Relaxed structures: amorphous As40Sb18Se29S13

A learned potential made each cell by melting and quenching, and DFT then relaxed it at 0 K.

A cell of the glass, with its volume free (40 As, 13 S, 18 Sb and 29 Se atoms), relaxed in r2SCAN+rVV10:
100
Lattice="14.1714 0 0 0 14.1714 0 0 0 14.1714" pbc="T T T"
Se 4.729 4.968 0.149
As 8.361 4.551 0.448
As 11.385 8.465 0.739
As 11.893 5.349 0.839
As 13.927 11.905 0.858
As 0.173 0.226 0.992
S 8.357 13.375 0.983
As 7.447 2.481 1.517
Se 2.733 9.88 1.523
As 10.584 10.669 1.506
Sb 1.402 4.573 1.662
Se 6.299 10.529 1.74
Se 13.192 3.603 1.841
Sb 8.051 7.864 2.059
S 8.951 5.488 2.43
Sb 5.509 3.986 2.458
As 4.588 13.916 2.523
Sb 3.099 7.563 2.59
Se 3.792 2.022 2.689
S 0.801 6.716 2.749
As 12.409 11.645 2.826
Sb 7.901 12.064 3.041
As 11.901 7.9 3.088
As 9.865 9.279 3.495
Se 2.493 13.119 3.488
Se 13.473 9.644 3.647
Se 9.977 2.483 4.018
Se 6.171 13.623 4.329
Sb 10.456 0 4.547
S 12.835 0.596 4.48
Se 1.164 2.701 4.452
Sb 6.694 7.383 4.637
Sb 4.384 10.549 4.629
S 3.168 8.389 4.884
As 7.95 3.438 5.003
Sb 9.945 5.213 5.508
Se 6.75 9.829 5.498
As 2.819 3.977 5.599
As 1.908 13.989 5.711
Sb 13.031 2.712 5.79
S 8.687 7.256 6.068
S 11.275 10.686 6.268
As 1.619 11.607 6.505
Se 1.246 5.495 6.593
Se 3.96 0.562 6.734
S 10.119 0.095 7.001
As 13.832 8.303 7.043
S 3.761 11.123 6.954
Sb 9.36 11.903 7.281
As 7.946 2.856 7.429
As 6.211 4.763 7.543
As 2.853 2.539 7.642
Sb 13.042 13.532 7.621
As 2.995 6.654 7.793
S 13.755 1.679 7.925
Se 9.972 4.046 7.879
Se 12.502 6.541 8.035
As 12.233 9.987 8.212
As 10.701 8.059 8.574
As 1.586 8.553 8.681
Se 0.983 12.323 8.729
As 4.663 3.49 9.057
S 7.204 6.111 9.068
Se 6.466 11.454 9.282
As 10.551 11.564 9.734
Sb 6.315 13.968 9.713
As 2.871 5.178 9.761
Se 11.915 13.425 10.002
Sb 3.95 11.197 10.409
Se 12.009 3.012 10.542
Se 0.761 7.568 10.656
Se 8.314 3.028 11.015
As 6.225 5.508 11.035
Se 4.183 6.81 10.961
Se 10.731 7.999 10.981
Sb 8.236 8.909 10.969
Se 4.19 13.708 11.18
As 1.403 2.262 11.32
S 8.104 13.639 11.451
As 10.286 4.367 11.572
Sb 13.406 9.836 11.68
As 0.747 14.058 11.791
Se 1.585 11.015 12.292
As 13.492 2.957 12.435
Se 4.994 9.855 12.384
Se 7.473 6.962 12.493
As 8.374 1.324 12.698
As 4.673 3.1 12.817
Se 8.9 10.329 13.017
As 12.922 0.6 13.131
As 13.31 6.157 13.071
Sb 2.662 8.848 13.289
Se 12.282 11.857 13.273
S 1.208 5.422 13.482
As 2.419 2.318 13.589
Sb 6.908 11.927 13.664
As 2.241 14.022 13.817
As 6.143 1.407 13.903
As 10.562 3.552 13.92
As 13.671 8.442 13.986

A cell of the glass, with its volume free (40 As, 13 S, 18 Sb and 29 Se atoms), relaxed in r2SCAN+rVV10:
100
Lattice="14.1292 0 0 0 14.1292 0 0 0 14.1292" pbc="T T T"
Se 4.852 9.081 0.009
S 0.059 12.757 0.016
As 13.001 0.542 0.068
Sb 11.243 10.744 0.341
S 7.276 1.554 0.503
Se 0.828 8.339 0.521
As 3.757 11.196 0.542
Se 0.397 2.303 0.631
Se 8.019 5.448 0.603
Se 10.406 8.412 1.109
As 4.351 5.792 1.167
S 10.479 3.009 1.276
Se 6.881 13.634 1.273
Se 2.023 5.059 1.695
Se 12.221 0.151 2.341
As 4.613 8.666 2.411
As 7.19 10.956 2.433
Sb 1.972 0.326 2.652
As 4.488 1.564 2.74
As 7.707 4.211 2.68
As 7.064 8.498 2.802
As 4.729 11.14 2.834
Sb 12.969 2.604 2.932
Sb 0.856 7.378 2.94
Se 12.787 5.991 3.002
As 5.48 5.287 3.325
Se 13.397 9.798 3.4
Sb 11.317 8.107 3.55
As 3.797 3.591 3.979
S 8.848 5.695 3.987
Se 0.924 1.936 4.419
S 2.146 12.506 4.353
Sb 9.086 13.986 4.41
As 5.326 0.15 4.579
As 7.508 11.753 4.73
Se 10.875 2.452 5.065
As 6.679 8.121 5.238
Se 2.812 8.801 5.227
As 9.643 10.585 5.17
Se 7.227 1.43 5.374
Sb 14.09 12.877 5.391
As 13.354 10.3 5.799
As 3.559 0.9 6.136
As 4.662 3.117 6.248
Sb 8.593 5 6.42
Sb 4.911 9.891 6.433
As 12.47 1.589 6.602
As 13.607 3.787 6.743
As 8.434 9.109 6.735
Sb 10.287 12.713 6.766
Se 9.942 7.19 6.969
As 1.24 9.402 6.961
Se 6.234 6.169 7.075
Se 2.869 4.538 7.163
Se 0.191 7.234 7.26
As 2.887 12.109 7.793
Se 0.712 13.222 7.882
As 1.349 2.908 8.1
Se 4.461 13.94 8.077
As 11.815 4.518 8.311
S 4.376 8.326 8.321
S 8.358 12.442 8.29
S 9.407 1.701 8.351
As 11.56 2.112 8.855
As 12.656 7.891 8.927
As 6.799 3.487 9.153
S 13.142 10.08 9.158
Sb 4.91 5.367 9.316
S 8.643 4.799 9.498
As 8.033 7.011 9.739
Sb 8.92 14.109 10.046
As 1.73 6.239 10.137
Se 2.97 11.311 10.075
As 0.932 3.915 10.336
S 6.53 0.37 10.565
As 12.709 4.678 10.617
Sb 4.531 9.228 10.582
Se 6.896 10.325 10.637
Sb 11.128 10.697 10.634
As 3.895 2.728 10.677
Se 12.015 13.158 10.907
As 13.657 6.943 11.027
As 3.177 0.381 11.225
S 0.946 0.691 11.229
Se 9.792 7.611 11.335
As 6.326 2.497 11.373
Se 6.259 6.61 11.372
Sb 0.257 12.428 11.693
Se 9.626 2.794 12.099
As 2.87 6.153 12.373
S 12.469 9.833 12.522
Sb 7.894 8.98 12.667
As 2.93 3.67 12.753
Se 9.128 11.317 13.033
Sb 5.48 12.749 13.352
Se 3.622 0.415 13.609
As 10.085 4.545 13.781
As 0.835 6.075 13.803
Sb 9.625 1.096 14.067
Se 4.967 3.851 14.057

A cell of the glass, with its volume free (40 As, 13 S, 18 Sb and 29 Se atoms), relaxed in r2SCAN+rVV10:
100
Lattice="14.1123 0 0 0 14.1123 0 0 0 14.1123" pbc="T T T"
Sb 6.213 8.661 0.122
As 2.151 10.406 0.189
As 2.544 13.567 0.165
S 14.036 10.592 0.338
Se 7.87 6.64 0.488
Se 11.435 13.032 0.466
As 2.287 7.905 0.637
As 14.072 7.121 0.678
As 0.377 0.391 0.838
As 3.843 4.902 0.761
As 1.526 3.885 0.879
As 10.551 4.331 0.98
As 8.972 0.781 1.245
S 12.596 3.396 1.209
Se 6.798 1.699 1.913
As 9.584 7.934 1.86
Se 8.452 12.627 1.939
S 11.099 6.246 2.119
Sb 13.394 12.348 2.081
As 0.77 5.624 2.534
As 3.123 6.522 2.542
As 2.466 11.288 2.472
Sb 5.202 11.44 2.467
Se 5.654 8.867 2.71
Sb 7.463 3.963 2.999
Se 11.647 9.524 3.202
S 11.97 0.886 3.713
As 9.721 0.998 3.713
Sb 12.796 3.24 3.726
Se 2.139 9.225 3.678
Se 1.014 2.068 3.841
S 9.603 3.251 4.065
Se 4.216 0.129 4.27
Sb 9.258 10.999 4.344
As 12.986 8.086 4.581
As 6.464 0.401 5.075
Se 6.021 3.58 5.116
Sb 2.225 3.991 5.172
As 0.455 9.874 5.301
Se 11.146 12.22 5.581
Sb 5.919 9.715 5.759
Se 8.661 8.955 5.916
Se 7.463 12.302 5.937
S 0.189 4.989 6.128
Se 5.124 7.18 6.266
Se 3.642 11.241 6.413
As 11.251 5.595 6.536
As 8.758 5.953 6.674
As 11.714 8.069 6.727
Sb 9.886 0.033 6.815
Sb 3.462 0.094 6.854
As 1.582 8.368 6.923
Se 12.388 1.004 7.011
Sb 7.763 3.485 7.1
S 5.831 0.648 7.234
Se 2.81 2.78 7.352
Sb 14.096 3.733 8.237
As 13.677 8.181 8.289
S 6.138 9.839 8.316
As 2.588 10.188 8.325
Se 0.872 11.922 8.348
As 4.801 7.945 8.484
S 11.832 4.912 8.595
Sb 8.697 9.446 8.617
As 12.998 10.58 8.64
Se 5.847 4.202 8.702
As 8.78 6.761 8.987
As 10.884 12.519 8.958
As 12.706 0.065 9.196
Se 1.674 5.394 9.495
S 4.185 0.469 9.699
Sb 6.39 6.352 10.039
As 8.091 1.196 10.054
Se 7.374 13.013 10.338
As 13.999 6.704 10.449
As 11.821 1.952 10.497
Se 11.25 8.472 10.454
Sb 1.933 1.02 10.65
As 5.11 13.04 11.159
As 6.199 2.318 11.346
Sb 12.781 10.37 11.336
Se 10.644 12.3 11.306
Se 1.055 8.548 11.371
Se 7.513 9.392 11.367
As 9.352 3.838 11.472
As 9.812 1.397 11.834
Se 2.077 12.913 12.015
Sb 9.352 7.65 12.195
S 13.133 1.711 12.319
S 2.756 2.562 12.366
Se 11.045 4.972 12.793
Se 7.375 3.832 12.854
As 3.054 6.375 12.947
As 5.917 0.447 12.957
As 13.235 13.636 13.01
As 0.754 5.407 13.108
Sb 7.876 11.025 13.728
As 3.901 1.48 13.98
Se 10.473 9.176 14.04
S 5.307 11.532 14.107

A cell of the glass, with its volume free (40 As, 13 S, 18 Sb and 29 Se atoms), relaxed in r2SCAN+rVV10:
100
Lattice="14.0543 0 0 0 14.0543 0 0 0 14.0543" pbc="T T T"
As 0.278 9.162 0.043
As 8.49 6.393 0.105
Se 3.408 0.6 0.594
Sb 7.225 8.742 0.732
As 10.562 10.433 0.705
Se 1.95 5.293 0.834
Sb 7.342 1.478 1.119
As 0.438 3.482 1.212
Se 0.093 12.984 1.28
As 7.323 4.678 1.459
S 11.189 8.411 1.566
Sb 3.96 3.832 2.218
Sb 2.126 8.712 2.173
Se 9.245 0.214 2.414
Sb 10.851 3.023 2.424
Se 12.816 4.781 2.39
Se 5.53 5.944 2.497
Se 2.895 11.089 2.964
Se 9.036 4.817 3.23
Se 11.454 11.754 3.423
As 0.985 12.5 3.449
S 5.977 2.461 3.622
Se 0.058 8.193 3.57
Sb 8.317 12.005 3.649
Sb 11.194 9.07 3.948
Se 2.526 0.251 3.999
Se 8.576 8.6 3.974
Sb 0.704 2.064 4.407
Se 6.293 13.471 4.518
S 11.272 2.465 4.779
Se 2.466 3.884 4.823
Se 3.533 7.219 4.806
Se 5.819 10.005 5.029
Se 11.048 6.226 5.062
Sb 7.383 3.441 5.289
As 9.385 1.465 5.503
Sb 1.049 6.593 5.572
As 4.772 12.073 5.728
As 8.852 7.061 5.785
Sb 11.365 12.554 5.918
S 9.083 11.657 6.012
Sb 0.71 10.363 6.074
As 4.237 8.871 6.432
Se 14.047 1.479 6.88
As 4.872 5.346 7.212
As 12.033 6.982 7.183
Se 12.379 10.496 7.17
Se 5.938 1.902 7.278
S 1.24 8.359 7.401
S 1.816 12.003 7.534
As 12.236 4.554 7.566
As 6.033 7.495 7.553
S 9.93 1.751 7.722
As 9.917 8.299 7.714
As 1.398 4.711 7.931
Sb 7.526 13.725 7.895
As 9.886 3.985 8.14
Se 5.457 12.166 8.079
As 1.86 2.261 8.178
Sb 6.368 3.917 8.912
As 3.26 5.77 9.098
As 8.68 6.729 9.147
As 2.437 10.776 9.318
Se 8.824 11.294 9.326
As 13.604 4.731 9.629
Se 12.187 13.371 9.568
Se 5.391 8.188 9.809
As 0.132 2.324 9.996
As 13.342 8.336 9.999
Se 7.41 0.444 10.415
As 4.136 3.841 10.396
As 11.012 11.457 10.421
As 2.795 13.014 10.406
As 10.301 3.999 10.61
S 10.365 6.264 10.618
As 0.298 10.545 10.58
As 7.517 8.091 10.886
Sb 10.903 0.894 11.27
As 1.031 7.15 11.383
As 7.821 12.326 11.425
As 8.008 3.525 11.576
S 4.418 12.295 11.793
Se 1.439 2.976 11.912
S 1.103 13.222 11.935
As 11.824 8.553 11.987
As 7.209 5.895 12.162
As 1.845 9.422 12.194
As 10.075 12.688 12.415
Sb 4.918 0.59 12.518
Sb 4.553 5.432 12.551
As 13.371 3.421 13.037
Se 5.289 8.789 13.237
As 12.54 10.673 13.199
Se 12.564 1.146 13.297
As 13.386 7.015 13.256
S 8.978 9.788 13.257
Se 9.197 2.692 13.527
S 6.827 13.56 13.723
S 5.166 3.44 13.854
Sb 2.288 12.411 13.956

A cell of the glass, with its volume free (40 As, 13 S, 18 Sb and 29 Se atoms), relaxed in r2SCAN+rVV10:
100
Lattice="14.1991 0 0 0 14.1991 0 0 0 14.1991" pbc="T T T"
As 0.552 0 0.21
As 11.901 6.603 0.227
As 12.618 8.973 0.191
As 13.604 11.996 0.241
As 11.304 13.002 0.383
Se 12.54 0.926 0.648
Sb 5.626 14.155 0.617
S 10.11 3.294 0.762
S 2.601 9.295 0.853
As 7.269 9.432 0.921
Se 2.793 3.253 0.97
S 10.735 10 0.972
S 5.129 11.795 1.006
S 7.884 13.832 1.571
As 0.548 3.638 1.83
As 0.768 6.141 1.927
As 5.02 6.453 1.852
As 6.93 4.814 2.004
As 8.962 6.261 1.952
As 12.659 6.761 2.634
Sb 8.732 2.73 2.778
As 0.378 10.655 2.804
Se 4.474 0.368 2.931
As 8.137 8.35 2.944
S 1.882 12.382 2.894
Sb 4.163 2.931 3.139
As 11.929 4.5 3.342
As 5.801 7.924 3.643
Sb 13.52 0.085 3.724
Se 11.096 1.252 3.734
Se 12.64 11.846 3.807
Sb 7.095 13.016 3.78
As 9.613 5.013 4.047
S 9.332 11.926 4.046
Sb 3.439 10.894 4.21
S 1.416 9.567 4.586
Se 2.169 2.444 4.689
S 0.696 5.617 4.818
Se 7.605 1.012 5.235
Se 6.168 6.121 5.179
As 13.269 4.152 5.446
Se 10.596 8.677 5.371
Sb 10.022 0.286 5.905
Se 6.89 9.944 6.128
S 13.971 0.403 6.163
As 3.096 4.142 6.165
Sb 13.957 7.558 6.196
Sb 9.32 10.822 6.268
As 5.077 13.407 6.311
Se 3.24 11.876 6.626
Se 5.157 2.913 6.657
As 9.717 7.006 6.798
Se 2.185 7.496 7.254
Sb 7.068 7.553 7.259
Sb 13.607 12.447 7.274
Se 10.269 2.44 7.373
As 12.618 5.528 7.437
As 7.016 12.898 7.822
As 4.311 0.998 7.863
As 1.805 3.276 8.091
S 11.58 13.25 8.461
Sb 12.261 1.454 8.737
As 0.524 5.304 8.746
Se 13.396 9.328 8.744
Se 7.562 4.911 8.961
Se 9.983 8.114 8.955
Sb 1.852 9.306 9.096
As 6.372 0.669 9.237
Se 1.113 13.048 9.191
Se 3.495 4.245 9.536
As 6.076 11.337 9.51
Sb 9.743 5.782 10.13
Se 5.176 7.666 10.387
Se 8.352 10.894 10.368
Se 13.901 3.964 10.638
As 13.129 7.811 10.65
Se 5.318 13.264 10.75
As 9.455 0.16 10.935
As 13.672 13.055 10.923
As 6.342 5.725 11.004
Se 11.146 1.847 11.098
Se 1.301 7.74 11.126
Se 2.577 1.316 11.552
Sb 2.097 3.905 11.704
S 8.274 6.642 11.916
Se 4.074 10.428 11.948
As 12.254 9.701 12.039
As 0.316 0.843 12.14
As 10.639 12.543 12.178
As 0.123 11.091 12.281
Se 7.852 1.001 12.552
As 8.42 11.562 12.676
Sb 3.867 8.054 12.916
Sb 8.706 3.398 12.975
As 9.252 9.335 13.586
As -0.001 6.049 13.696
S 13.855 3.798 13.92
Se 6.352 3.805 14.089
Sb 2.938 11.464 14.086
As 6.198 7.43 14.152

A cell of the glass, with its volume free (40 As, 13 S, 18 Sb and 29 Se atoms), relaxed in r2SCAN+rVV10:
100
Lattice="14.2103 0 0 0 14.2103 0 0 0 14.2103" pbc="T T T"
Se 4.11 5.884 0.009
S 12.984 6.908 0.091
As 2.323 10.428 0.318
Se 7.227 8.043 0.533
S 2.186 2.509 0.58
As 10.207 13.969 0.927
Sb 6.026 10.278 1.139
Sb 2.055 4.832 1.291
Se 0.255 11.109 1.326
S 3.827 13.697 1.251
Se 5.922 2.418 1.523
S 2.751 8.785 1.844
Sb 5.664 4.943 1.921
As 12.379 5.687 1.871
S 8.203 11.108 1.967
As 8.039 13.353 2.009
Sb 3.629 1.615 2.512
Se 12.3 1.779 2.469
Se 10.279 6.633 2.758
As 12.759 13.674 2.803
As 4.742 12.645 3.044
As 1.016 0.158 3.243
S 3.564 4.672 3.27
As 13.561 7.387 3.255
Sb 1.303 9.962 3.487
As 0.144 2.424 3.613
Se 11.171 10.024 3.933
As 5.414 7.237 4.299
As 0.625 5.634 4.411
S 5.237 0.075 4.466
As 11.471 7.709 4.573
As 3.075 11.665 4.604
As 7.484 8.41 4.909
As 7.297 4.338 5.105
Se 11.863 13.556 5.067
As 3.442 8.446 5.172
As 6.606 10.687 5.236
Sb 13.013 11.276 5.302
As 1.497 13.336 5.436
As 5.291 5.466 5.997
Se 8.709 11.511 6.033
Se 13.245 4.948 6.101
As 2.041 6.648 6.139
Sb 13.804 2.358 6.21
Se 2.174 2.769 6.405
As 9.132 5.455 6.376
Sb 8.57 0.922 6.637
Se 6.566 2.58 6.625
Sb 3.501 0.463 6.719
As 8.118 7.577 7.147
As 0.319 8.214 7.066
Se 1.654 10.218 7.314
As 5.225 11.019 7.282
As 3.788 9.019 7.554
Se 6.069 6.64 7.943
Se 10.104 2.485 8.11
Se 10.971 9.355 8.333
Sb 12.665 11.27 8.269
S 7.232 13.947 8.351
As 8.498 4.28 8.467
Sb 8.566 11.835 8.641
Sb 3.062 4.825 8.752
S 2.711 13.327 8.918
Se 6.656 10.162 9.042
Se 11.5 13.44 9.035
As 13.82 0.116 9.163
Sb 0.167 4.994 9.375
Se 0.517 7.619 9.379
S 3.642 2.687 9.752
Se 10.023 5.666 9.794
As 4.668 12.993 10.006
S 13.248 2.057 10.065
Sb 7.045 1.994 10.538
As 11.458 8.516 10.625
As 0.108 10.793 10.598
S 3.792 6.007 10.805
As 3.327 9.655 11.075
As 0.638 13.177 11.243
As 8.388 6.535 11.369
As 9.152 8.942 11.444
Se 5.114 0.537 11.627
Se 12.218 10.55 11.681
As 9.333 1.121 11.765
S 0.607 5.053 11.815
Sb 4.006 3.849 11.989
As 3.847 11.865 12.089
As 8.403 13.067 12.117
Se 6.633 3.837 12.31
Sb 12.372 5.492 12.326
Se 5.162 8.675 12.288
Sb 14.173 2.075 12.442
Se 1.465 9.168 12.603
As 6.099 10.878 12.671
Se 13.269 13.844 12.91
Se 10.21 12.274 13.441
Se 12.045 3.196 13.479
Se 9.517 5.92 13.489
As 8.76 1.575 14.133
Sb 9.707 8.52 14.074
As 6.987 14.008 14.053
